Relaxed structures: amorphous Al38Hf30La19Mg13 oxide

A learned potential made each cell by melting and quenching, and DFT then relaxed it at 0 K.

A cell of the glass, with its volume free (Al15Hf12La7Mg5O62), relaxed in r2SCAN+rVV10:
101
Lattice="10.8295 0 0 0 10.8295 0 0 0 10.8295" pbc="T T T"
O 7.01 3.797 0.03
Mg 10.24 6.987 0.145
O 4.541 10.502 0.222
O 3.697 4.365 0.628
O 6.202 8.169 0.571
Hf 9.111 4.178 0.832
O 10.338 10.48 0.813
O 9.426 2.206 0.894
O 3.581 1.738 1.167
La 0.948 1.814 1.202
O 8.448 7.275 1.175
O 6.497 1.352 1.394
Hf 8.494 0.473 1.582
Al 4.898 0.649 1.662
Al 6.609 3.095 1.676
O 10.5 5.232 1.735
La 2.366 7.576 1.726
O 0.055 7.864 1.929
Al 6.954 7.489 2.141
Al 3.615 3.525 2.201
O 5.756 6.122 2.161
O 7.868 4.158 2.377
Al 0.037 9.645 2.412
O 1.867 9.532 2.576
O 5.303 3.349 2.822
O 3.031 5.223 2.968
O 9.17 9.992 2.985
O 0.309 0.6 3.064
O 6.687 8.93 3.104
O 2.405 2.68 3.223
Hf 9.833 6.593 3.155
O 8.194 1.588 3.3
Al 4.471 6.073 3.342
O 4.751 10.826 3.331
Mg 6.868 5.096 3.735
O 7.907 6.769 3.659
O 4.106 7.797 3.746
Al 5.242 9.211 3.97
La 2.404 0.365 4.163
O 10.536 2.792 4.427
O 10.242 8.141 4.391
Mg 8.268 8.803 4.43
Hf 9.704 0.84 4.557
O 10.513 5.457 4.711
O 5.156 5.558 4.843
La 6.52 1.668 4.897
La 1.872 4.059 5.055
O 7.982 10.603 5.247
O 7.395 4.17 5.411
O 0.354 0.021 5.704
Hf 9.49 3.891 5.719
O 5.503 8.912 5.698
O 2.397 6.375 5.863
Hf 4.201 7.241 5.954
O 2.869 9.773 5.979
O 8.928 1.959 6.275
O 4.863 3.3 6.307
O 2.6 1.718 6.443
Al 5.933 4.659 6.398
La 0.085 7.385 6.38
O 8.279 8.066 6.592
O 5.478 0.581 6.655
Mg 7.22 9.778 6.825
O 0.304 3.64 6.932
O 5.792 6.369 6.977
O 9.312 5.448 7.219
Hf 1.645 10.817 7.223
Mg 4.479 9.779 7.287
Hf 4.292 1.899 7.587
Hf 7.674 6.537 7.667
O 3.839 7.976 7.767
Al 9.314 1.318 7.908
O 6.692 4.461 8.142
O 1.22 8.952 8.115
O 8.134 0.076 8.163
O 0.814 6.157 8.421
O 3.424 0.148 8.496
O 10.806 0.506 8.46
Hf 10.634 4.476 8.692
O 8.978 2.823 8.865
O 5.854 9.596 8.853
Hf 2.424 7.272 8.956
O 6.178 1.75 9.101
O 3.363 5.425 9.11
Al 7.242 3.161 9.176
Al 6.882 0.135 9.353
O 3.465 2.488 9.392
O 7.224 7.156 9.425
O 9.513 8.487 9.829
Hf 0.24 9.743 9.852
Al 2.808 4.006 9.99
O 1.064 3.715 10.128
O 9.403 5.348 10.056
Al 3.364 0.835 10.227
Al 5.071 8.995 10.346
La 5.426 5.812 10.389
O 1.754 0.229 10.549
O 3.828 7.744 10.481
O 1.225 7.955 10.504
Al 7.899 8.365 10.594
O 7.655 10.245 10.814

A cell of the glass, with its volume free (Al14Hf11La8Mg5O60), relaxed in r2SCAN+rVV10:
98
Lattice="10.8373 0 0 0 10.8373 0 0 0 10.8373" pbc="T T T"
Hf 7.384 5.626 0.005
Hf 10.698 3.544 0.096
O 1.547 10.205 0.095
O 9.344 2.049 0.247
Al 1.556 8.448 0.398
O 3.369 5.31 0.743
La 4.68 7.949 0.73
O 9.292 4.874 0.891
Al 1.409 0.772 1.118
O 6.549 4.156 1.09
La 4.393 3.056 1.35
O 7.188 7.327 1.275
O 5.731 1.086 1.42
Al 9.167 0.899 1.631
O 8.413 10.142 1.663
O 0.854 3.995 1.806
O 2.634 8.382 1.753
Al 2.208 5.156 2.023
O 0.023 0.964 2.237
O 2.725 1.05 2.26
Al 7.382 3.502 2.483
O 4.933 9.6 2.491
O 8.142 1.919 2.642
O 1.13 6.401 2.564
Hf 9.978 5.6 2.737
Mg 7.83 8.492 2.886
Al 3.652 10.693 3.105
O 3.166 4.256 3.21
O 9.43 7.417 3.244
O 5.844 3.081 3.308
O 8.168 4.732 3.434
Hf 6.403 0.911 3.469
O 0.58 9.171 3.46
Hf 2.061 7.882 3.685
O 3.983 7.077 3.942
Mg 0.196 0.097 4.083
La 1.414 2.986 4.101
O 6.982 9.936 4.165
O 10.686 4.632 4.326
O 6.603 7.302 4.322
O 4.579 0.71 4.371
Hf 5.243 8.73 4.358
O 3.116 9.558 4.385
La 5.224 5.103 4.451
Al 10.239 8.306 4.61
O 9.633 9.936 5.068
O 7.203 1.677 5.207
O 10.223 1.84 5.24
O 0.939 7.396 5.312
O 1.703 0.817 5.354
La 8.849 3.938 5.63
O 9.397 7.342 5.882
Hf 8.687 0.566 6.002
Mg 7.564 7.154 6.005
O 4.201 3.851 6.222
Hf 3.334 10.684 6.25
O 4.917 9.194 6.258
O 6.746 5.3 6.379
Al 10.827 6.609 6.642
Al 0.766 1.588 6.714
O 1.27 3.299 6.681
Al 2.927 4.461 7.223
O 9.962 5.149 7.259
O 1.593 5.661 7.268
O 2.474 9.258 7.261
O 8.282 2.352 7.364
O 4.843 0.562 7.457
O 10.282 0.668 7.493
O 7.732 10.483 7.539
La 5.994 2.591 7.591
O 6.679 7.834 7.664
Mg 2.442 7.424 7.853
Hf 5.99 9.747 7.903
O 2.083 1.053 7.963
Al 0.457 4.305 8.029
O 3.913 5.96 8.007
Hf 5.895 6.03 8.145
O 0.223 7.598 8.151
La 0.69 9.889 8.712
O 2.72 3.738 8.856
O 10.47 2.987 8.957
Hf 8.967 1.474 9.082
O 6.687 4.493 9.133
Al 2.651 2.034 9.346
O 6.972 1.389 9.563
Al 10.472 6.74 9.596
O 8.73 6.633 9.697
O 0.58 5.215 9.763
Mg 2.706 5.576 9.799
O 9.56 10.556 9.811
O 2.543 7.639 9.934
O 5.84 6.742 10.026
O 5.714 9.811 9.985
O 4.23 1.678 10.066
Al 5.667 0.713 10.532
La 8.278 8.881 10.562
O 1.527 2.112 10.768
O 10.755 7.963 10.834

A cell of the glass, with its volume free (Al15Hf12La7Mg5O62), relaxed in r2SCAN+rVV10:
101
Lattice="10.9366 0 0 0 10.9366 0 0 0 10.9366" pbc="T T T"
La 6.991 6.186 0.033
O 5.117 4.677 0.119
O 8.35 8.208 0.086
O 0.267 8.814 0.387
O 3.408 10.346 0.356
O 6.331 10.526 0.388
O 0.773 3.953 0.5
O 2.866 6.214 0.696
O 3.297 2.309 1.034
Al 1.562 2.475 1.083
O 6.974 2.178 1.156
O 10.068 6.189 1.222
Al 4.879 9.963 1.172
O 9.075 0.08 1.416
O 0.608 1.057 1.391
Al 8.156 3.437 1.373
La 2.231 8.033 1.634
O 4.836 8.346 1.755
O 7.376 4.875 1.952
Hf 7.202 0.419 2.119
La 3.719 4.519 2.06
Hf 0.041 4.77 2.212
La 9.339 8.488 2.25
O 9.646 3.125 2.257
O 5.092 0.113 2.636
O 1.539 3.222 2.748
O 7.206 9.411 2.718
Hf 10.229 1.012 2.927
Al 6.023 8.066 3.082
O 1.396 6.047 3.196
O 5.069 6.314 3.314
O 5.56 3.439 3.401
O 10.501 10.051 3.502
O 7.493 7.097 3.596
O 8.251 1.175 3.789
Hf 6.664 5.122 3.755
O 2.591 9.387 4.049
O 10.307 7.356 4.228
Hf 4.186 10.511 4.313
O 8.548 5.014 4.447
O 5.288 8.734 4.526
O 0.449 1.25 4.582
O 3.383 1.513 4.706
Hf 1.645 2.864 4.73
O 3.187 4.213 4.822
O 0.126 4.32 4.78
Al 0.526 6.127 4.877
Al 8.77 6.783 4.894
Hf 4.751 2.98 5.126
La 4.043 6.785 5.401
Al 8.076 1.437 5.519
La 0.709 9.827 5.463
O 5.686 4.899 5.688
Al 9.429 4.323 5.785
O 6.521 2.14 5.964
O 1.793 6.584 6.02
Mg 6.723 9.187 6.044
O 9.435 2.494 6.104
O 5.223 10.716 6.053
O 8.085 7.723 6.179
O 10.014 5.973 6.332
O 8.07 10.844 6.402
O 1.418 2.499 6.832
O 7.981 4.441 6.913
O 5.25 8.216 7.054
O 2.695 9.091 7.16
Al 10.705 2.071 7.294
O 4.581 3.095 7.261
Al 6.21 4.229 7.315
O 10.875 8.342 7.25
Al 4.321 9.828 7.427
Al 9.298 7.372 7.49
O 10.604 0.355 7.637
O 3.687 0.58 7.754
Hf 5.702 1.268 7.826
Hf 1.681 7.431 7.837
Al 9.026 10.501 7.832
Hf 2.851 2.385 8.29
Al 5.268 7.138 8.414
O 8.65 8.861 8.38
O 6.038 5.563 8.476
O 3.547 6.768 8.487
O 5.861 10.307 8.487
O 6.84 2.925 8.585
O 10.413 3.323 8.565
Hf 8.644 4.212 8.759
O 8.999 6.201 8.963
O 2.571 4.116 9.117
O 0.751 6.513 9.329
O 8.516 0.209 9.402
Mg 0.794 4.584 9.609
O 4.667 1.802 9.67
O 5.92 7.937 9.805
O 1.883 1.442 9.89
Hf 7.261 9.491 9.863
Mg 3.63 5.457 9.976
Mg 10.188 7.227 10.431
Mg 6.02 2.987 10.512
La 10.758 10.88 10.468
O 8.15 4.018 10.645
Al 3.441 1.063 10.738

A cell of the glass, with its volume free (Al15Hf12La7Mg5O62), relaxed in r2SCAN+rVV10:
101
Lattice="10.7691 0 0 0 10.7691 0 0 0 10.7691" pbc="T T T"
La 1.026 0.999 0.136
O 4.305 2.829 0.117
La 4.351 9.798 0.137
O 1.109 3.391 0.229
Hf 0.545 8.384 0.159
Al 6.038 2.502 0.346
O 0.727 6.389 0.474
Hf 7.353 7.749 0.461
O 6.822 9.618 1.08
O 7.343 3.421 1.316
O 9.645 4.457 1.27
O 9.507 8.093 1.253
O 2.95 0.645 1.551
O 8.866 0.458 1.758
La 3.91 5.978 1.847
O 0.766 9.772 1.823
Mg 9.203 2.437 1.863
O 5.472 1.743 1.976
Al 1.113 3.823 1.953
Al 3.748 2.248 2.102
O 2.873 3.826 2.116
O 3.372 8.608 2.057
O 7.677 6.708 2.161
Hf 9.767 6.24 2.271
Al 2.361 9.982 2.473
O 0.289 2.374 2.571
Mg 9.8 9.665 2.633
O 0.714 5.265 2.933
Al 7.17 4.02 3.02
La 6.806 0.264 3.147
O 5.564 4.69 3.251
O 5.427 7.296 3.313
Al 7.091 7.502 3.635
O 8.567 4.968 3.66
O 3.262 1.932 3.837
O 7.81 2.448 3.828
O 10.281 7.466 3.928
O 8.037 8.979 3.85
Mg 4.017 8.408 4.017
O 3.186 6.235 4.135
O 5.032 10.068 4.056
O 2.491 10.008 4.239
O 10.338 10.132 4.627
Hf 1.179 5.916 4.794
La 0.689 2.13 4.856
Hf 5.052 5.822 4.96
Al 9.379 8.673 4.978
Hf 3.942 0.612 5.071
O 7.256 6.765 5.251
O 1.663 4.139 5.429
Al 8.34 5.337 5.421
Mg 1.178 9.313 5.392
O 5.852 1.338 5.493
Al 7.131 2.53 5.451
O 6.807 4.251 5.567
O 10.088 5.612 5.749
O 4.689 7.682 5.843
O 1.522 7.516 5.994
O 2.43 1.56 6.389
O 4.491 4.648 6.46
O 10.18 3.101 6.673
O 9.197 8.699 6.724
Mg 2.946 3.531 6.754
O 3.775 10.282 6.921
O 7.605 2.404 7.169
Al 4.266 8.599 7.229
Al 10.149 4.829 7.345
O 1.252 9.687 7.311
O 8.255 5.204 7.358
Al 2.225 0.379 7.716
Hf 6.17 4.152 7.688
Al 1.47 7.47 7.752
La 6.108 0.542 7.876
La 7.468 7.436 7.881
O 4.876 2.582 8.034
O 0.87 5.75 7.969
Hf 10.166 9.768 8.231
O 0.342 0.964 8.314
Hf 9.444 2.144 8.28
O 3.218 7.602 8.295
O 5.622 8.986 8.284
O 8.521 0.29 8.379
O 5.647 5.949 8.413
O 2.425 3.586 8.639
O 0.197 8.015 8.921
O 9.992 4.1 9.043
O 3.018 0.891 9.242
Al 3.649 2.551 9.314
Al 4.37 6.666 9.373
O 6.756 3.578 9.632
O 8.095 8.884 9.665
Hf 1.412 4.928 9.789
O 8.043 6.209 10.104
O 6.409 0.933 10.227
O 3.218 5.707 10.258
O 10.223 10.124 10.267
O 9.128 2.029 10.376
Hf 8.474 4.317 10.427
O 2.188 9.369 10.397
Hf 8.215 10.761 10.636
O 5.316 7.434 10.726

A cell of the glass, with its volume free (Al14Hf11La8Mg5O60), relaxed in r2SCAN+rVV10:
98
Lattice="10.9116 0 0 0 10.9116 0 0 0 10.9116" pbc="T T T"
Al 1.792 9.549 0.304
O 3.129 10.698 0.422
Mg 0.877 5.648 0.62
Hf 4.063 6.518 0.651
O 5.714 5.458 0.783
O 7.842 2.402 1.074
O 10.872 3.927 1.11
La 8.572 0.301 1.225
O 5.302 2.465 1.202
Mg 3.458 1.618 1.269
O 4.965 8.219 1.288
O 10.902 1.248 1.415
O 8.606 5.363 1.396
O 0.628 9.378 1.557
O 6.555 10.15 1.81
Al 6.949 5.669 1.966
Al 0.625 2.71 2.251
Al 6.664 2.72 2.323
O 2.333 2.83 2.346
O 3.29 6.074 2.359
O 0.277 6.168 2.419
Al 9.966 4.857 2.524
Al 0.35 10.782 2.51
Al 6.032 8.545 2.623
O 7.019 7.144 2.944
O 4.078 0.793 3.063
O 6.58 4.309 3.062
Al 5.663 0.107 3.185
O 9.645 10.436 3.153
O 6.82 1.411 3.53
O 10.464 3.39 3.504
La 3.915 4.002 3.534
La 9.845 7.931 3.514
Mg 1.903 6.624 3.571
O 1.184 0.542 3.836
O 5.669 9.485 4.066
O 9.205 5.489 4.188
Al 2.86 0.762 4.359
O 0.908 8.018 4.467
O 3.023 5.595 4.851
O 2.905 2.381 5.104
La 6.964 5.41 5.303
O 9.102 8.967 5.399
O 3.142 10.286 5.365
La 9.988 0.306 5.475
Mg 6.89 1.745 5.516
O 5.56 3.548 5.49
Hf 10.018 4.06 5.472
Mg 1.778 9.033 5.82
O 0.112 2.383 5.925
O 8.264 3.145 5.858
O 5.232 1.031 6.312
O 0.878 5.057 6.251
La 5.007 9.66 6.406
Al 2.621 5.863 6.519
O 6.653 7.436 6.534
Hf 1.812 3.042 6.614
O 7.747 0.035 6.663
O 3.037 7.644 6.71
O 0.626 10.268 6.861
Hf 8.237 8.766 7.142
Hf 4.963 2.783 7.229
O 3.436 4.34 7.183
O 9.513 4.639 7.421
O 6.793 4.902 7.621
O 9.331 7.243 7.637
O 3.045 1.92 7.817
Al 8.152 3.527 7.882
O 6.82 2.246 8.09
Hf 10.837 6.03 8.12
Al 8.122 0.667 8.322
O 9.314 1.967 8.251
O 2.058 5.933 8.365
Al 0.105 9.718 8.434
O 1.04 3.574 8.514
Hf 6.397 6.683 8.525
O 0.715 8.059 8.522
O 6.594 8.846 8.548
O 9.284 10.051 8.526
O 3.632 9.692 8.618
Hf 2.754 7.824 8.767
O 4.884 3.573 9.307
Hf 2.902 4.017 9.331
Hf 2.949 0.626 9.374
O 4.572 6.945 9.376
O 1.077 10.47 9.748
O 4.887 0.989 9.779
O 8.119 3.813 9.777
O 7.446 0.588 10.017
La 10.614 2.605 10.036
O 10.374 5.604 10.029
O 7.647 6.655 9.992
Hf 6.361 2.45 10.262
O 2.375 2.305 10.415
La 5.517 9.721 10.394
Al 8.658 5.354 10.505
O 2.628 5.188 10.846
O 2.466 7.97 10.806

A cell of the glass, with its volume free (Al15Hf12La7Mg5O62), relaxed in r2SCAN+rVV10:
101
Lattice="10.9352 0 0 0 10.9352 0 0 0 10.9352" pbc="T T T"
Mg 9.077 5.953 0.045
Al 0.311 1.853 0.23
O 5.505 0.159 0.405
O 3.136 9.893 0.42
Hf 9.274 8.97 0.482
O 4.405 2.542 1.241
La 6.11 6.997 1.236
Mg 1.415 10.541 1.17
O 0.228 8.999 1.27
Al 7.33 3.594 1.383
La 2.822 4.283 1.453
O 8.857 4.47 1.454
O 3.704 6.844 1.496
O 8.526 10.322 1.668
O 0.762 1.3 1.898
Hf 4.623 10.072 1.878
O 6.23 4.808 2.103
O 8.685 7.673 2.057
O 7.079 2.287 2.628
O 6.093 8.962 2.592
Al 5.278 2.16 2.741
O 0.681 3.886 2.758
Al 9.835 4.218 2.844
O 1.242 6.766 2.793
Mg 10.556 7.731 2.766
O 4.701 0.606 3.22
O 3.079 9.314 3.158
Hf 3.107 7.29 3.303
Hf 8.038 9.342 3.316
Al 0.719 2.064 3.485
O 9.655 2.702 3.722
Al 5.779 5.009 3.809
O 10.092 5.687 3.77
O 4.938 3.436 3.895
Al 0.963 5.299 3.87
O 2.793 5.272 3.932
O 5.07 6.658 3.863
Al 8.15 1.797 3.99
O 2.396 2.397 4.2
O 9.863 8.774 4.229
O 8.184 0.099 4.412
O 0.355 0.983 4.881
O 7.054 5.142 4.966
O 7.233 8.273 5.011
La 3.024 0.047 5.103
Al 3.714 3.145 5.123
O 7.522 2.323 5.541
Hf 5.377 7.886 5.52
Mg 10.44 10.207 5.51
O 1.023 4.869 5.605
La 9.021 6.88 5.563
O 3.042 7.399 5.56
O 4.923 9.749 5.732
Al 2.628 5.597 5.907
O 4.052 4.592 6.092
Al 7.344 3.925 6.19
O 4.134 1.887 6.29
O 1.378 9.831 6.406
La 10.777 2.871 6.481
La 7.073 0.044 6.688
O 8.943 4.47 6.727
O 9.118 9.489 6.895
O 0.122 7.347 7.061
O 5.631 6.932 7.226
Hf 1.999 8.093 7.32
O 6.363 3.994 7.641
O 2.612 5.931 7.727
O 10.374 0.928 7.843
O 1.788 2.283 7.925
Al 3.65 1.916 8.016
O 8.519 6.905 7.995
O 3.187 0.097 8.06
Hf 4.792 5.153 8.054
O 0.005 4.562 8.342
Al 9.321 5.263 8.274
Hf 1.213 0.17 8.395
O 7.781 1.397 8.421
Hf 9.906 8.411 8.399
O 6.078 9.568 8.368
O 3.747 3.607 8.81
O 3.334 8.476 8.792
O 0.872 9.107 8.837
Hf 1.777 4.227 9.11
Hf 6.468 7.688 9.057
Al 9.201 0.816 9.241
O 4.829 1.329 9.247
Mg 7.45 3.187 9.153
O 9.231 9.996 9.649
Hf 4.483 10.115 9.554
O 8.487 4.729 9.651
O 5.541 6.013 9.7
O 10.359 7.312 10.245
O 1.058 0.468 10.329
O 9.641 1.863 10.549
O 2.276 5.539 10.52
O 7.828 7.596 10.555
O 5.338 8.53 10.601
La 1.948 7.765 10.74
Al 5.342 1.825 10.83
O 1.371 3.198 10.808
O 6.678 2.919 10.871
